Relaxed crystal structures

GeCl3 (R-3c), relaxed in r2SCAN:
{"group": "R-3c", "cell": {"a": 6.308, "c": 16.94}, "sites": [["Ge", "6b", 0, 0, 0], ["Cl", "18e", 0.6334, 0, 0.25]]}

AlGe3O8 (Immm), relaxed in r2SCAN:
{"group": "Immm", "cell": {"a": 6.28, "b": 6.206, "c": 5.732}, "sites": [["Al", "2a", 0, 0, 0], ["Ge", "2c", 0.5, 0.5, 0], ["Ge", "4j", 0.5, 0, 0.2463], ["O", "4e", 0.303, 0, 0], ["O", "4f", 0.1939, 0.5, 0], ["O", "8l", 0, 0.1955, 0.2508]]}

AlGe2N4 (I-42d), relaxed in r2SCAN:
{"group": "I-42d", "cell": {"a": 6.817, "c": 6.888}, "sites": [["Al", "4b", 0, 0, 0.5], ["Ge", "8d", 0.1194, 0.25, 0.125], ["N", "16e", 0.2775, 0.4689, 0.1536]]}

GeF3 (Pm-3m), relaxed in r2SCAN:
{"group": "Pm-3m", "cell": {"a": 3.95}, "sites": [["Ge", "1a", 0, 0, 0], ["F", "3d", 0.5, 0, 0]]}

Ge3O4(AsO4) (P-4), relaxed in r2SCAN:
{"group": "P-4", "cell": {"a": 5.129, "c": 7.588}, "sites": [["As", "1a", 0, 0, 0], ["Ge", "1d", 0.5, 0.5, 0.5], ["Ge", "2g", 0, 0.5, 0.2564], ["O", "4h", 0.1533, 0.2558, 0.128], ["O", "4h", 0.649, 0.7507, 0.6211]]}

BiGe3O8 (Immm), relaxed in r2SCAN:
{"group": "Immm", "cell": {"a": 6.629, "b": 6.413, "c": 6.116}, "sites": [["Bi", "2a", 0, 0, 0], ["Ge", "2c", 0.5, 0.5, 0], ["Ge", "4j", 0.5, 0, 0.2467], ["O", "4e", 0.3224, 0, 0], ["O", "4f", 0.1847, 0.5, 0], ["O", "8l", 0, 0.2036, 0.2802]]}

Ge3O4(AsO4) (Immm), relaxed in r2SCAN:
{"group": "Immm", "cell": {"a": 6.333, "b": 6.312, "c": 5.864}, "sites": [["As", "2a", 0, 0, 0], ["Ge", "2c", 0.5, 0.5, 0], ["Ge", "4j", 0.5, 0, 0.2508], ["O", "4e", 0.309, 0, 0], ["O", "4f", 0.1919, 0.5, 0], ["O", "8l", 0, 0.1962, 0.258]]}

Ge3SbO8 (Immm), relaxed in r2SCAN:
{"group": "Immm", "cell": {"a": 6.479, "b": 6.427, "c": 6.023}, "sites": [["Sb", "2a", 0, 0, 0], ["Ge", "2c", 0.5, 0.5, 0], ["Ge", "4j", 0.5, 0, 0.2505], ["O", "4e", 0.314, 0, 0], ["O", "4f", 0.1903, 0.5, 0], ["O", "8l", 0, 0.1993, 0.265]]}
